Relaxed structures from a DFT study of C on O's site next to interstitial H in HfZrO4 (Pc)

They can include metastable forms and reference structures, such as a clean host or a free molecule. Learned potentials proposed many of the starting structures, and made any amorphous part.

A periodic cell (CHHf24O95Zr24, charge +1), relaxed in HSE06:
145
Lattice="-5.2703 -10.0914 5.0721 -5.2277 5.0457 -10.1443 5.2845 -5.0457 -10.1443" pbc="T T T"
Zr -0.097 -1.167 -17.757
O -1.356 -4.858 -16.465
O -1.338 0.192 -16.481
O -0.667 -2.189 -15.956
Hf -2.407 -6.201 -15.198
Hf 0.226 -3.864 -15.223
Hf -2.39 -1.149 -15.201
O -3.778 -5.211 -13.908
O -1.152 -4.853 -13.942
O -3.78 -0.169 -13.94
O -1.138 0.189 -13.947
O -4.511 -7.911 -13.396
O -1.891 -7.221 -13.419
O -4.5 -2.844 -13.365
O 0.85 -2.841 -13.434
O -1.849 -2.186 -13.415
Zr -2.747 -8.905 -12.682
Zr -5.378 -6.22 -12.661
Zr -0.136 -6.245 -12.68
Zr 2.467 -3.96 -12.678
Zr -0.107 -1.179 -12.672
Zr -2.745 1.188 -12.67
Zr -2.732 -3.857 -12.649
O -3.975 -10.291 -11.405
O -1.374 -9.899 -11.41
O -4.002 -5.231 -11.385
O 1.262 -5.24 -11.418
O -1.367 -4.867 -11.399
O 3.881 -4.854 -11.407
O -4.016 -0.181 -11.401
O -1.38 0.176 -11.416
O -3.312 -7.907 -10.863
O -0.691 -7.234 -10.863
O -3.322 -2.857 -10.852
O 1.955 -2.857 -10.905
O -0.686 -2.199 -10.877
O -3.334 2.178 -10.868
O -5.946 -7.227 -10.843
O -5.975 -2.188 -10.844
Hf -2.404 -11.245 -10.193
Hf -5.044 -8.913 -10.154
Hf 0.209 -8.898 -10.135
Hf -2.425 -6.217 -10.133
Hf 2.841 -6.218 -10.138
Hf -5.057 -3.87 -10.137
Hf 0.209 -3.873 -10.142
Hf -2.428 -1.172 -10.145
Hf -5.069 1.166 -10.136
O -3.768 -10.315 -8.869
O -1.209 -9.894 -8.881
O -3.801 -5.228 -8.867
O 1.453 -5.231 -8.883
O -6.413 -4.877 -8.854
O -1.171 -4.862 -8.878
O 4.079 -4.849 -8.882
O -3.813 -0.183 -8.88
O -6.441 0.163 -8.864
O -1.182 0.173 -8.894
O -1.552 -12.465 -8.361
O 0.735 -2.872 -8.362
O -1.915 -2.188 -8.35
O -4.538 -7.933 -8.347
O 0.714 -7.923 -8.305
O -7.182 -7.198 -8.313
O -1.908 -7.211 -8.324
O 3.362 -7.204 -8.344
O -4.568 -2.871 -8.326
O -7.278 -2.196 -8.327
O -4.541 2.181 -8.342
Zr -2.783 -8.891 -7.601
Zr 2.525 -8.859 -7.573
Zr -5.374 -6.251 -7.598
Zr -0.135 -6.216 -7.596
Zr -2.77 -3.87 -7.602
Zr 2.496 -3.861 -7.594
Zr -5.408 -1.185 -7.598
Zr -0.14 -1.204 -7.631
Zr -2.774 1.183 -7.622
Zr -0.081 -10.994 -7.483
Zr -7.933 -3.926 -7.544
O -1.416 0.147 -6.38
O -4.025 -10.269 -6.333
O -1.425 -9.843 -6.284
O -9.268 -5.225 -6.334
O -4.03 -5.238 -6.325
O 1.241 -5.216 -6.336
O -6.637 -4.875 -6.321
O -1.399 -4.861 -6.333
O -4.036 -0.189 -6.341
O 1.288 -10.173 -6.241
O -8.619 -2.814 -5.858
O -3.35 -7.88 -5.807
O 1.932 -7.849 -5.773
O -5.974 -7.242 -5.799
O -0.696 -7.206 -5.769
O -3.351 -2.883 -5.799
O 1.935 -2.868 -5.778
O -5.986 -2.207 -5.805
O -0.716 -2.212 -5.823
O -3.32 2.183 -5.793
O -0.677 -12.181 -5.671
Hf 0.183 -13.92 -5.062
Hf -5.069 -8.918 -5.069
Hf -7.713 -6.245 -5.064
Hf -2.442 -6.217 -5.065
Hf -5.062 -3.874 -5.058
Hf 0.191 -3.871 -5.072
Hf -2.452 -1.208 -5.089
Hf -2.439 -11.274 -5.044
Hf 0.194 -8.843 -4.985
O -1.246 0.054 -3.874
O -3.824 -10.261 -3.808
O -1.189 -9.891 -3.769
O -9.081 -5.21 -3.81
O -3.818 -5.229 -3.796
O -6.458 -4.867 -3.811
O -1.186 -4.864 -3.795
O -3.855 -0.223 -3.813
O -4.551 -7.921 -3.268
O -7.19 -7.227 -3.292
O -1.917 -7.229 -3.261
O -4.56 -2.886 -3.254
O 0.72 -2.834 -3.29
O -1.932 -2.216 -3.263
O -1.933 -12.252 -3.224
Zr -5.407 -6.228 -2.552
Zr -2.779 -8.916 -2.524
Zr -0.167 -6.21 -2.51
Zr -2.781 -3.872 -2.517
Zr -0.16 -1.193 -2.543
O -4.01 -10.346 -1.283
O -1.406 -9.898 -1.233
O -4.052 -5.238 -1.235
O -1.421 -4.866 -1.245
O -6.032 -7.252 -0.829
O -3.401 -7.907 -0.722
O -3.351 -2.855 -0.704
O -0.723 -2.191 -0.735
Hf -5.161 -8.955 -0.131
Hf -2.466 -11.257 0.014
Hf -2.491 -6.236 0.009
O -3.839 -10.126 1.266
O -3.824 -5.193 1.311
C -5.388 -7.87 1.789
H -5.347 -8.612 2.585

A periodic cell (CHHf24O95Zr24, charge -1), relaxed in HSE06:
145
Lattice="-5.2703 -10.0914 5.0721 -5.2277 5.0457 -10.1443 5.2845 -5.0457 -10.1443" pbc="T T T"
Zr -0.102 -1.183 -17.735
O -1.362 -4.863 -16.474
O -1.365 0.183 -16.47
O -0.674 -2.192 -15.929
Hf -2.411 -6.218 -15.207
Hf 0.21 -3.879 -15.213
Hf -2.409 -1.174 -15.211
O -1.154 0.16 -13.952
O -3.793 -5.224 -13.948
O -1.173 -4.863 -13.945
O -3.787 -0.199 -13.946
O -4.512 -7.915 -13.389
O -1.892 -7.222 -13.404
O -4.524 -2.874 -13.399
O 0.727 -2.876 -13.408
O -1.894 -2.181 -13.403
Zr -2.742 -8.911 -12.652
Zr -5.366 -6.221 -12.686
Zr -0.123 -6.229 -12.674
Zr -2.75 -3.862 -12.67
Zr 2.486 -3.861 -12.679
Zr -0.12 -1.182 -12.678
Zr -2.762 1.183 -12.674
O -4.007 -10.28 -11.382
O -1.375 -9.912 -11.391
O -3.996 -5.237 -11.401
O 1.244 -5.226 -11.399
O -1.376 -4.86 -11.401
O 3.858 -4.856 -11.391
O -4.003 -0.2 -11.392
O -1.376 0.179 -11.407
O -5.91 -7.242 -10.901
O -0.686 -7.233 -10.864
O -3.308 -2.861 -10.863
O 1.932 -2.853 -10.857
O -5.938 -2.182 -10.862
O -0.688 -2.187 -10.864
O -3.298 -7.912 -10.847
O -3.306 2.181 -10.846
Hf -2.41 -11.285 -10.13
Hf -5.053 -8.916 -10.135
Hf 0.208 -8.912 -10.138
Hf -2.419 -6.219 -10.134
Hf 2.831 -6.224 -10.124
Hf -5.047 -3.871 -10.139
Hf 0.204 -3.866 -10.137
Hf -2.427 -1.172 -10.143
Hf -5.048 1.18 -10.139
O -3.801 -10.275 -8.873
O -1.172 -9.903 -8.874
O -3.779 -5.219 -8.872
O 1.452 -5.22 -8.867
O -6.379 -4.895 -8.888
O -1.167 -4.863 -8.873
O 4.078 -4.863 -8.86
O -3.8 -0.182 -8.867
O -6.428 0.192 -8.874
O -1.177 0.184 -8.881
O -7.116 -7.285 -8.372
O -7.148 -2.169 -8.36
O -1.926 -12.24 -8.299
O -4.515 -7.914 -8.343
O 0.726 -7.904 -8.334
O -1.896 -7.218 -8.33
O 3.341 -7.209 -8.305
O -4.528 -2.864 -8.337
O 0.723 -2.867 -8.334
O -1.905 -2.178 -8.341
O -4.533 2.172 -8.319
H -8.505 -6.029 -8.232
Zr -0.139 -11.262 -7.597
Zr -2.76 -8.909 -7.611
Zr 2.495 -8.906 -7.601
Zr -5.394 -6.237 -7.608
Zr -0.132 -6.219 -7.594
Zr -2.761 -3.859 -7.596
Zr 2.49 -3.858 -7.592
Zr -8.032 -3.837 -7.576
Zr -5.396 -1.184 -7.611
Zr -0.139 -1.178 -7.61
Zr -2.757 1.177 -7.591
O -4.019 -10.273 -6.345
O 1.236 -10.266 -6.331
O -1.393 -9.892 -6.329
O -4.024 -5.23 -6.331
O 1.232 -5.223 -6.32
O -6.655 -4.874 -6.328
O -1.395 -4.859 -6.328
O -4.021 -0.189 -6.329
O -1.381 0.163 -6.336
O -9.3 -5.233 -6.228
O -0.706 -12.274 -5.786
O -3.333 -7.899 -5.802
O 1.925 -7.902 -5.785
O -5.97 -7.237 -5.797
O -0.701 -7.229 -5.79
O -3.344 -2.856 -5.792
O 1.924 -2.86 -5.792
O -8.613 -2.834 -5.764
O -5.972 -2.199 -5.8
O -0.713 -2.196 -5.8
O -3.334 2.175 -5.777
Hf -2.439 -11.263 -5.077
Hf -5.072 -8.915 -5.086
Hf 0.186 -8.909 -5.068
Hf -7.707 -6.213 -5.05
Hf -2.443 -6.215 -5.072
Hf -5.076 -3.883 -5.065
Hf -2.449 -1.168 -5.074
Hf 0.184 -13.957 -5.039
Hf 0.192 -3.85 -5.04
O -3.824 -10.267 -3.836
O -1.194 -9.91 -3.819
O -9.069 -5.226 -3.752
O -3.817 -5.226 -3.804
O -6.444 -4.876 -3.791
O -1.199 -4.867 -3.807
O -3.854 -0.198 -3.803
O -1.285 0.237 -3.8
O -1.924 -12.259 -3.258
O -4.549 -7.909 -3.294
O -1.913 -7.215 -3.275
O -4.559 -2.876 -3.261
O -1.936 -2.176 -3.28
O -7.181 -7.226 -3.245
O 0.671 -2.939 -3.183
Zr -2.785 -8.899 -2.56
Zr -5.409 -6.256 -2.498
Zr -0.15 -6.223 -2.528
Zr -2.784 -3.867 -2.533
Zr -0.212 -1.146 -2.525
O -4 -10.272 -1.329
O -1.378 -9.871 -1.292
O -4.038 -5.218 -1.26
O -1.411 -4.862 -1.262
O -3.356 -7.879 -0.773
O -5.978 -7.251 -0.706
O -3.35 -2.848 -0.726
O -0.733 -2.192 -0.659
Hf -2.438 -11.235 -0.083
Hf -2.457 -6.228 -0.001
Hf -5.023 -8.987 0.062
C -3.857 -10.352 1.324
O -3.823 -5.203 1.263
O -4.546 -7.843 1.787

A periodic cell (CHHf24O95Zr24, charge -3), relaxed in HSE06:
145
Lattice="-5.2703 -10.0914 5.0721 -5.2277 5.0457 -10.1443 5.2845 -5.0457 -10.1443" pbc="T T T"
Zr -0.115 -1.196 -17.725
O -1.377 -4.865 -16.464
O -1.432 0.012 -16.482
O -0.685 -2.236 -15.914
Hf -2.414 -6.229 -15.207
Hf 0.215 -3.883 -15.213
Hf -2.447 -1.204 -15.19
O -3.784 -5.187 -13.987
O -1.186 0.203 -13.954
O -1.156 -4.868 -13.942
O -3.808 -0.188 -13.928
O -4.455 -7.92 -13.46
O -4.499 -2.851 -13.451
O -1.882 -7.205 -13.385
O 0.732 -2.875 -13.413
O -1.881 -2.176 -13.386
Zr -2.784 -8.894 -12.683
Zr -5.457 -6.154 -12.7
Zr -0.109 -6.22 -12.669
Zr -2.748 -3.882 -12.67
Zr 2.512 -3.857 -12.677
Zr -0.12 -1.174 -12.684
Zr -2.774 1.165 -12.645
O -4.051 -10.23 -11.394
O -1.403 -9.894 -11.404
O -3.883 -5.295 -11.433
O 1.266 -5.233 -11.385
O 3.871 -4.858 -11.4
O -1.322 -4.825 -11.395
O -4.016 -0.179 -11.393
O -1.386 0.166 -11.407
O -6.214 -7.657 -11.332
O -0.699 -7.227 -10.872
O -3.331 -2.857 -10.902
O 1.924 -2.84 -10.925
O -3.357 -7.879 -10.81
O -0.671 -2.178 -10.839
O -5.917 -2.136 -10.795
O -3.322 2.173 -10.819
Hf -2.442 -11.254 -10.162
Hf 0.2 -8.906 -10.155
Hf -5.079 -3.956 -10.179
Hf -5.074 -8.844 -10.116
Hf -7.509 -6.227 -10.084
Hf -2.399 -6.183 -10.146
Hf 2.837 -6.194 -10.111
Hf 0.254 -3.855 -10.104
Hf -2.431 -1.195 -10.145
Hf -5.068 1.179 -10.136
H -5.554 -6.525 -9.612
O -3.816 -10.3 -8.889
O -1.184 -9.905 -8.911
O -3.765 -5.186 -8.871
O -1.147 -4.858 -8.868
O 4.133 -4.889 -8.862
O -3.809 -0.192 -8.877
O -6.437 0.195 -8.868
O -1.187 0.191 -8.883
O 1.501 -5.19 -8.842
O -6.488 -4.697 -8.744
O -1.914 -12.265 -8.367
O 0.719 -7.9 -8.347
O -1.903 -7.205 -8.329
O 3.357 -7.248 -8.349
O -4.529 -2.857 -8.279
O 0.754 -2.854 -8.296
O -1.906 -2.179 -8.347
O -7.206 -2.113 -8.283
O -4.552 2.151 -8.318
O -4.539 -8.009 -8.233
O -7.22 -7.203 -8.182
Zr -5.415 -6.222 -7.668
Zr -0.134 -11.273 -7.643
Zr -2.759 -8.899 -7.626
Zr 2.498 -8.923 -7.62
Zr -0.102 -6.195 -7.592
Zr -8.036 -3.866 -7.602
Zr -2.772 -3.849 -7.583
Zr -5.402 -1.201 -7.604
Zr -0.126 -1.165 -7.614
Zr -2.774 1.176 -7.615
Zr 2.61 -3.722 -7.461
O -4.017 -10.27 -6.355
O 1.237 -10.285 -6.359
O -1.369 -9.899 -6.4
O -9.281 -5.222 -6.327
O -4.018 -5.243 -6.338
O 1.21 -5.203 -6.295
O -6.649 -4.86 -6.291
O -1.399 -4.859 -6.319
O -4.028 -0.193 -6.326
O -1.43 0.188 -6.331
O -0.697 -12.291 -5.884
O -3.294 -7.925 -5.772
O 1.92 -7.902 -5.836
O -5.952 -7.239 -5.764
O -0.691 -7.222 -5.794
O -8.577 -2.855 -5.786
O -3.335 -2.865 -5.765
O -5.952 -2.186 -5.765
O -0.734 -2.188 -5.797
O -3.35 2.201 -5.809
O 1.864 -2.816 -5.726
Hf -2.441 -11.24 -5.143
Hf -5.052 -8.903 -5.064
Hf 0.194 -8.917 -5.103
Hf -7.68 -6.228 -5.066
Hf -2.437 -6.234 -5.053
Hf -5.075 -3.897 -5.076
Hf 0.171 -3.858 -5.051
Hf -2.442 -1.176 -5.07
Hf 0.191 -13.935 -5.045
O -1.211 -9.905 -3.925
O -3.824 -10.302 -3.831
O -9.056 -5.255 -3.795
O -3.816 -5.216 -3.809
O -6.444 -4.863 -3.787
O -1.201 -4.866 -3.787
O -3.815 -0.183 -3.793
O -1.194 0.185 -3.807
O -1.896 -12.311 -3.491
O -4.582 -7.894 -3.292
O -4.551 -2.867 -3.254
O -1.923 -2.169 -3.262
O -7.198 -7.217 -3.243
O -1.911 -7.215 -3.24
O 0.672 -2.89 -3.213
Zr -2.724 -8.986 -2.484
Zr -0.167 -6.257 -2.511
Zr -5.403 -6.245 -2.529
Zr -2.781 -3.855 -2.529
Zr -0.14 -1.17 -2.533
O -4.118 -10.225 -1.298
C -1.333 -9.952 -1.266
O -4.05 -5.204 -1.272
O -1.421 -4.846 -1.251
O -3.381 -7.853 -0.717
O -5.991 -7.229 -0.726
O -3.347 -2.835 -0.718
O -0.712 -2.181 -0.717
Hf -5.075 -8.921 -0.013
Hf -2.444 -6.233 0.008
O -3.838 -10.285 1.244
O -3.845 -5.208 1.244
O -4.563 -7.916 1.792

A periodic cell (CHHf24O95Zr24, charge +1), relaxed in DD-r2SCAN (20.5% exact exchange):
145
Lattice="-5.2573 -10.0683 5.0593 -5.2122 5.0342 -10.1186 5.2723 -5.0342 -10.1186" pbc="T T T"
Zr -0.096 -1.164 -17.713
O -1.345 -4.844 -16.423
O -1.328 0.195 -16.439
O -0.664 -2.181 -15.904
Hf -2.402 -6.186 -15.159
Hf 0.223 -3.859 -15.186
Hf -2.385 -1.145 -15.164
O -3.778 -5.208 -13.877
O -1.157 -4.835 -13.909
O -3.78 -0.179 -13.908
O -1.144 0.195 -13.914
O -1.896 -7.194 -13.374
O 0.839 -2.845 -13.392
O -1.854 -2.17 -13.371
O -4.51 -7.906 -13.35
O -4.499 -2.851 -13.321
Zr -2.741 -8.888 -12.65
Zr 2.462 -3.953 -12.65
Zr -5.365 -6.205 -12.631
Zr -0.135 -6.23 -12.648
Zr -2.725 -3.851 -12.619
Zr -0.107 -1.176 -12.64
Zr -2.739 1.182 -12.639
O -3.959 -10.272 -11.376
O -1.364 -9.874 -11.38
O -3.985 -5.224 -11.357
O 1.265 -5.232 -11.389
O -1.358 -4.853 -11.37
O 3.875 -4.841 -11.378
O -3.999 -0.185 -11.373
O -1.37 0.179 -11.386
O 1.952 -2.854 -10.867
O -3.301 -7.894 -10.822
O -5.929 -7.208 -10.802
O -0.687 -7.214 -10.822
O -3.312 -2.856 -10.812
O -5.956 -2.18 -10.804
O -0.682 -2.19 -10.837
O -3.324 2.169 -10.828
Hf -2.398 -11.221 -10.167
Hf -5.033 -8.896 -10.128
Hf 0.206 -8.881 -10.111
Hf -2.421 -6.202 -10.108
Hf 2.831 -6.203 -10.114
Hf -5.046 -3.865 -10.112
Hf 0.207 -3.867 -10.118
Hf -2.425 -1.168 -10.12
Hf -5.057 1.16 -10.111
O -1.213 -9.87 -8.861
O 1.439 -5.228 -8.864
O -1.178 -4.845 -8.86
O 4.057 -4.831 -8.863
O -3.813 -0.191 -8.861
O -1.19 0.18 -8.875
O -3.765 -10.3 -8.848
O -3.801 -5.225 -8.848
O -6.407 -4.859 -8.837
O -6.433 0.171 -8.845
O -1.544 -12.434 -8.336
O -4.538 -7.927 -8.315
O 0.701 -7.918 -8.272
O -7.174 -7.171 -8.281
O -1.913 -7.186 -8.294
O 3.342 -7.175 -8.313
O -4.565 -2.877 -8.295
O 0.724 -2.878 -8.331
O -7.265 -2.179 -8.296
O -1.92 -2.173 -8.32
O -4.541 2.164 -8.31
Zr -2.777 -8.872 -7.582
Zr 2.519 -8.84 -7.556
Zr -5.363 -6.235 -7.581
Zr -0.136 -6.202 -7.578
Zr -2.764 -3.863 -7.585
Zr 2.488 -3.855 -7.576
Zr -5.396 -1.182 -7.581
Zr -0.141 -1.201 -7.613
Zr -2.768 1.178 -7.604
Zr -0.079 -10.969 -7.466
Zr -7.919 -3.915 -7.528
O -1.409 0.147 -6.365
O -4.008 -10.249 -6.316
O -1.416 -9.817 -6.267
O -9.241 -5.217 -6.318
O -4.015 -5.23 -6.31
O 1.244 -5.21 -6.32
O -6.617 -4.859 -6.308
O -1.39 -4.848 -6.318
O -4.02 -0.193 -6.326
O 1.29 -10.154 -6.227
O -3.341 -7.867 -5.779
O -5.958 -7.221 -5.772
O -3.341 -2.882 -5.772
O 1.93 -2.866 -5.75
O -8.595 -2.813 -5.828
O -5.969 -2.198 -5.778
O -0.714 -2.205 -5.796
O -3.31 2.172 -5.765
O 1.927 -7.836 -5.745
O -0.694 -7.186 -5.741
O -0.674 -12.15 -5.645
Hf -5.06 -8.9 -5.058
Hf -7.697 -6.227 -5.054
Hf -2.439 -6.201 -5.053
Hf 0.186 -3.866 -5.06
Hf -2.451 -1.205 -5.078
Hf 0.178 -13.892 -5.049
Hf -2.437 -11.245 -5.031
Hf 0.19 -8.827 -4.974
Hf -5.053 -3.868 -5.047
O -1.253 0.06 -3.867
O -3.825 -10.246 -3.801
O -1.197 -9.862 -3.763
O -9.068 -5.206 -3.804
O -3.819 -5.225 -3.791
O -6.453 -4.848 -3.806
O -1.195 -4.846 -3.79
O -3.854 -0.23 -3.808
O -7.183 -7.199 -3.275
O 0.707 -2.843 -3.272
O -1.939 -12.213 -3.207
O -4.55 -7.915 -3.25
O -1.924 -7.201 -3.243
O -4.56 -2.891 -3.236
O -1.939 -2.2 -3.244
Zr -2.775 -8.897 -2.518
Zr -5.396 -6.214 -2.548
Zr -0.168 -6.195 -2.506
Zr -2.777 -3.866 -2.513
Zr -0.161 -1.191 -2.538
O -3.998 -10.325 -1.278
O -1.399 -9.873 -1.231
O -4.037 -5.231 -1.234
O -1.412 -4.852 -1.242
O -6.015 -7.235 -0.819
O -3.391 -7.894 -0.708
O -3.343 -2.853 -0.691
O -0.721 -2.183 -0.72
Hf -5.15 -8.937 -0.129
Hf -2.463 -11.23 0.013
Hf -2.487 -6.22 0.007
O -3.841 -10.115 1.261
O -3.822 -5.185 1.301
C -5.362 -7.861 1.793
H -5.334 -8.6 2.585

A periodic cell (CHHf24O95Zr24, charge -1), relaxed in DD-r2SCAN (20.5% exact exchange):
145
Lattice="-5.2573 -10.0683 5.0593 -5.2122 5.0342 -10.1186 5.2723 -5.0342 -10.1186" pbc="T T T"
Zr -0.101 -1.18 -17.693
O -1.35 -4.85 -16.435
O -1.354 0.185 -16.43
O -0.669 -2.185 -15.878
Hf -2.406 -6.203 -15.172
Hf 0.209 -3.873 -15.178
Hf -2.403 -1.171 -15.176
O -3.791 -5.22 -13.919
O -1.178 -4.845 -13.915
O -3.785 -0.206 -13.916
O -1.158 0.165 -13.922
O -1.896 -7.195 -13.362
O -4.521 -2.879 -13.357
O 0.716 -2.882 -13.366
O -1.898 -2.166 -13.361
O -4.509 -7.908 -13.347
Zr -5.352 -6.206 -12.657
Zr -2.734 -8.893 -12.623
Zr -0.122 -6.214 -12.644
Zr -2.742 -3.856 -12.641
Zr 2.481 -3.853 -12.649
Zr -0.118 -1.179 -12.649
Zr -2.752 1.176 -12.646
O -3.99 -10.261 -11.356
O -1.364 -9.886 -11.364
O -3.978 -5.229 -11.374
O 1.248 -5.219 -11.372
O -1.365 -4.846 -11.374
O 3.855 -4.84 -11.363
O -3.985 -0.204 -11.366
O -1.365 0.181 -11.381
O -5.891 -7.222 -10.865
O -3.287 -7.899 -10.809
O -0.682 -7.213 -10.826
O -3.297 -2.86 -10.825
O 1.929 -2.851 -10.819
O -5.919 -2.173 -10.825
O -0.684 -2.179 -10.825
O -3.295 2.172 -10.81
Hf -2.407 -11.257 -10.108
Hf -5.041 -8.898 -10.112
Hf 0.205 -8.895 -10.115
Hf -2.414 -6.203 -10.111
Hf 2.821 -6.207 -10.101
Hf -5.035 -3.865 -10.116
Hf 0.202 -3.861 -10.114
Hf -2.422 -1.168 -10.12
Hf -5.036 1.174 -10.117
O -3.8 -10.26 -8.856
O -1.178 -9.873 -8.857
O -3.778 -5.215 -8.854
O -6.369 -4.878 -8.869
O -1.173 -4.845 -8.855
O -3.799 -0.189 -8.851
O -6.421 0.199 -8.857
O -1.184 0.191 -8.864
O 1.439 -5.216 -8.85
O 4.058 -4.845 -8.843
O -1.93 -12.202 -8.271
O -4.51 -7.908 -8.314
O 0.715 -7.898 -8.304
O -7.099 -7.265 -8.347
O -1.899 -7.191 -8.301
O 3.322 -7.182 -8.276
O -4.524 -2.869 -8.307
O 0.712 -2.872 -8.305
O -7.138 -2.154 -8.333
O -1.91 -2.162 -8.313
O -4.53 2.155 -8.29
H -8.49 -6.013 -8.213
Zr -0.138 -11.234 -7.581
Zr -2.753 -8.891 -7.595
Zr 2.488 -8.887 -7.585
Zr -5.379 -6.222 -7.592
Zr -0.132 -6.204 -7.578
Zr -2.754 -3.852 -7.579
Zr 2.483 -3.851 -7.575
Zr -8.011 -3.832 -7.561
Zr -5.382 -1.18 -7.595
Zr -0.138 -1.175 -7.595
Zr -2.75 1.173 -7.575
O -4.001 -10.254 -6.332
O 1.24 -10.247 -6.317
O -1.383 -9.866 -6.315
O -4.007 -5.222 -6.317
O 1.236 -5.216 -6.306
O -6.632 -4.862 -6.314
O -1.385 -4.845 -6.314
O -4.004 -0.193 -6.316
O -1.371 0.167 -6.321
O -9.27 -5.224 -6.214
O -0.703 -12.243 -5.761
O -3.322 -7.886 -5.777
O 1.921 -7.889 -5.76
O -5.953 -7.217 -5.772
O -0.697 -7.209 -5.764
O -3.334 -2.854 -5.766
O 1.92 -2.858 -5.768
O -5.956 -2.191 -5.777
O -0.711 -2.189 -5.778
O -3.324 2.166 -5.753
O -8.589 -2.833 -5.74
Hf -2.435 -11.235 -5.068
Hf -5.061 -8.898 -5.076
Hf 0.184 -8.892 -5.058
Hf -2.438 -6.2 -5.062
Hf -5.065 -3.876 -5.056
Hf -2.444 -1.164 -5.064
Hf 0.181 -13.928 -5.029
Hf -7.689 -6.198 -5.039
Hf 0.189 -3.845 -5.031
O -3.824 -10.253 -3.832
O -1.201 -9.88 -3.814
O -3.818 -5.223 -3.799
O -6.437 -4.858 -3.787
O -1.206 -4.849 -3.803
O -3.853 -0.205 -3.799
O -1.288 0.241 -3.796
O -9.055 -5.222 -3.748
O -4.547 -7.903 -3.279
O -1.919 -7.188 -3.259
O -1.942 -2.161 -3.264
O -1.929 -12.22 -3.242
O -7.171 -7.199 -3.228
O -4.557 -2.881 -3.245
O 0.659 -2.943 -3.168
Zr -2.779 -8.881 -2.557
Zr -5.394 -6.24 -2.496
Zr -0.151 -6.208 -2.525
Zr -2.778 -3.86 -2.53
Zr -0.212 -1.145 -2.519
O -3.985 -10.251 -1.328
O -1.37 -9.845 -1.289
O -4.022 -5.209 -1.259
O -1.401 -4.847 -1.261
O -3.348 -7.863 -0.764
O -5.962 -7.231 -0.694
O -3.34 -2.846 -0.714
O -0.73 -2.183 -0.645
Hf -2.434 -11.209 -0.085
Hf -2.454 -6.212 -0.005
Hf -5.016 -8.965 0.056
C -3.852 -10.335 1.314
O -3.823 -5.2 1.255
O -4.546 -7.835 1.789
